Relaxed surfaces of Pd5InAs (P4/mmm)

Miller indices refer to the conventional cell with roughly a = 4.0 Å, c = 7.0 Å. A slab's termination, or an adsorbate's site, needn't be the most stable one. Unless it was free, the lattice is the bulk crystal's, which may come from another functional.

A (112) slab (5 As, 5 In and 25 Pd atoms), relaxed in PBEsol:
35
Lattice="5.6358 0 0 0 8.9612 0 0 0 23.4393" pbc="T T F"
As 2.818 0.951 7.275
Pd 1.405 3.025 7.264
Pd 4.231 3.025 7.264
In 2.818 5.421 7.31
Pd 0 5.418 7.435
Pd 1.443 7.855 7.556
Pd 4.193 7.855 7.556
Pd 1.417 1.185 9.325
Pd 4.219 1.185 9.325
As 0 8.147 9.495
In 0 3.628 9.565
Pd 2.818 3.641 9.58
Pd 1.409 6.087 9.72
Pd 4.226 6.087 9.72
Pd 1.407 8.39 11.528
Pd 4.229 8.39 11.528
Pd 0 1.872 11.72
In 2.818 1.872 11.72
As 2.818 6.353 11.72
Pd 1.407 4.316 11.911
Pd 4.229 4.316 11.911
Pd 1.409 6.619 13.719
Pd 4.226 6.619 13.719
In 0 0.116 13.874
Pd 2.818 0.103 13.859
As 0 4.559 13.944
Pd 1.417 2.56 14.114
Pd 4.219 2.56 14.114
Pd 1.443 4.851 15.883
Pd 4.193 4.851 15.883
Pd 0 7.288 16.004
In 2.818 7.285 16.13
Pd 1.405 0.72 16.175
Pd 4.231 0.72 16.175
As 2.818 2.794 16.165

A (001) slab (4 As, 4 In and 20 Pd atoms), relaxed in PBEsol:
28
Lattice="5.6358 0 0 0 5.6358 0 0 0 28.2742" pbc="T T F"
As 0 0 7.495
Pd 1.464 1.464 8.682
Pd 4.172 1.464 8.682
Pd 1.464 4.172 8.682
Pd 4.172 4.172 8.682
Pd 0 0 10.634
In 2.818 0 10.621
In 0 2.818 10.621
Pd 2.818 2.818 10.707
Pd 1.398 1.398 12.664
Pd 4.238 1.398 12.664
Pd 1.398 4.238 12.664
Pd 4.238 4.238 12.664
As 2.818 2.818 14.106
As 0 0 14.168
Pd 1.42 1.42 15.61
Pd 4.216 1.42 15.61
Pd 1.42 4.216 15.61
Pd 4.216 4.216 15.61
Pd 0 0 17.567
Pd 2.818 2.818 17.64
In 2.818 0 17.653
In 0 2.818 17.653
Pd 1.354 1.354 19.592
Pd 4.282 1.354 19.592
Pd 1.354 4.282 19.592
Pd 4.282 4.282 19.592
As 2.818 2.818 20.779

A (101) slab (8 As, 8 In and 40 Pd atoms), relaxed in PBEsol:
56
Lattice="3.9851 0 0 0 16.0526 0 0 0 28.1768" pbc="T T F"
Pd 0 0.093 7.381
Pd 0 13.465 8.015
Pd 0 5.455 8.083
Pd 1.993 1.779 8.286
Pd 1.993 9.803 8.401
As 0 11.115 8.749
As 0 3.089 8.777
In 1.993 7.088 8.906
In 1.993 15.096 8.924
Pd 1.993 4.329 9.61
Pd 1.993 12.367 9.587
Pd 0 8.731 9.89
Pd 0 0.791 9.965
Pd 0 6.058 10.722
Pd 0 14.091 10.693
Pd 0 3.323 11.312
Pd 0 11.323 11.266
Pd 1.993 7.797 11.665
Pd 1.993 15.824 11.672
As 0 9.09 12.337
In 1.993 13.06 12.334
As 0 1.078 12.368
In 1.993 5.039 12.369
Pd 1.993 2.348 13.1
Pd 1.993 10.367 13.063
Pd 0 6.811 13.385
Pd 0 14.832 13.365
Pd 0 4.073 14.111
Pd 0 12.091 14.066
Pd 0 1.332 14.812
Pd 0 9.353 14.792
Pd 1.993 5.797 15.114
Pd 1.993 13.817 15.077
In 1.993 3.104 15.843
As 0 7.074 15.839
In 1.993 11.125 15.808
As 0 15.087 15.809
Pd 1.993 0.34 16.505
Pd 1.993 8.368 16.512
Pd 0 4.841 16.911
Pd 0 12.841 16.865
Pd 0 2.074 17.484
Pd 0 10.106 17.455
Pd 0 15.373 18.212
Pd 0 7.434 18.287
Pd 1.993 3.798 18.59
Pd 1.993 11.836 18.567
In 1.993 1.068 19.253
In 1.993 9.076 19.27
As 0 5.049 19.428
As 0 13.075 19.4
Pd 1.993 6.361 19.776
Pd 1.993 14.385 19.891
Pd 0 10.709 20.094
Pd 0 2.7 20.162
Pd 0 0.018 20.796

A (100) slab (4 As, 4 In and 20 Pd atoms), relaxed in PBEsol with the first 14 atoms held:
28
Lattice="3.9851 0 0 0 6.9671 0 0 0 28.2879" pbc="T T F"
Pd 0 0 11.155
Pd 1.993 2.009 11.155
As 0 3.484 11.155
Pd 1.993 4.958 11.155
In 1.993 0 13.148
Pd 0 2.009 13.148
Pd 0 4.958 13.148
Pd 0 0 15.14
Pd 1.993 2.009 15.14
As 0 3.484 15.14
Pd 1.993 4.958 15.14
In 1.993 0 17.133
Pd 0 2.009 17.133
Pd 0 4.958 17.133
As 0 3.484 7.118
Pd 1.993 2.057 7.236
Pd 1.993 4.91 7.236
Pd 0 0 7.295
In 1.993 0 9.145
Pd 0 2.03 9.173
Pd 0 4.937 9.173
Pd 0 0 19.055
Pd 1.993 2.023 19.111
Pd 1.993 4.944 19.111
As 0 3.484 19.203
In 1.993 0 21.102
Pd 0 1.862 21.053
Pd 0 5.105 21.053

A (113) slab (12 As, 12 In and 60 Pd atoms), relaxed in PBEsol:
84
Lattice="11.2716 0 0 2.8179 10.9547 0 0 0 25.0929" pbc="T T F"
As 11.269 2.496 7.215
Pd 7.015 4.346 7.62
Pd 1.445 4.387 7.574
Pd 4.239 4.354 7.621
Pd 9.818 4.38 7.574
In 5.629 6.651 8.077
In 11.266 6.66 8.054
Pd 8.441 6.644 8.186
Pd 2.818 6.662 8.184
Pd 4.268 8.978 8.777
Pd 7.003 8.959 8.787
Pd 9.874 8.95 8.758
Pd 12.634 8.963 8.763
As 2.853 0.07 8.898
As 8.405 0.054 8.868
Pd 1.415 2.044 9.143
Pd 9.841 2.032 9.128
Pd 4.246 2.07 9.198
Pd 7.018 2.064 9.194
In 2.824 4.396 9.93
Pd 5.629 4.405 9.937
In 8.44 4.383 9.925
Pd 11.27 4.393 9.93
Pd 9.855 6.775 10.541
Pd 12.685 6.779 10.54
Pd 4.221 6.797 10.558
Pd 7.047 6.786 10.561
As 2.813 8.865 10.724
As 8.454 8.852 10.738
Pd 4.238 10.87 10.949
Pd 9.868 10.855 10.944
Pd 12.658 10.862 10.928
Pd 7.034 10.86 10.964
In 11.267 2.225 11.632
Pd 2.815 2.238 11.674
In 5.635 2.238 11.652
Pd 8.455 2.23 11.669
Pd 1.402 4.591 12.34
Pd 4.227 4.601 12.348
Pd 7.038 4.599 12.343
Pd 9.866 4.595 12.33
As 11.276 6.644 12.538
As 5.632 6.649 12.555
Pd 9.87 8.694 12.75
Pd 12.681 8.692 12.745
Pd 4.234 8.702 12.753
Pd 7.042 8.698 12.763
Pd 5.635 0.109 13.424
In 8.455 0.1 13.441
Pd 11.275 0.1 13.419
In 2.822 0.113 13.461
Pd 1.398 2.423 14.144
Pd 7.04 2.438 14.149
Pd 9.873 2.433 14.129
Pd 4.25 2.431 14.165
As 2.823 4.428 14.369
As 8.454 4.441 14.355
Pd 9.86 6.507 14.532
Pd 12.686 6.496 14.535
Pd 4.223 6.514 14.553
Pd 7.053 6.518 14.552
In 2.812 8.897 15.163
Pd 5.638 8.9 15.163
In 8.467 8.91 15.168
Pd 11.278 8.888 15.156
Pd 7.071 0.275 15.898
Pd 9.843 0.268 15.895
Pd 1.402 0.295 15.95
Pd 4.248 0.307 15.965
As 5.684 2.284 16.225
As 11.237 2.268 16.195
Pd 1.368 4.315 16.316
Pd 4.274 4.33 16.33
Pd 7.033 4.343 16.335
Pd 9.905 4.334 16.306
Pd 2.818 6.631 16.909
Pd 8.466 6.649 16.907
In 5.641 6.633 17.039
In 11.278 6.642 17.016
Pd 4.19 8.906 17.519
Pd 7.089 8.913 17.519
Pd 9.892 8.947 17.473
Pd 12.668 8.939 17.472
As 5.638 10.797 17.878
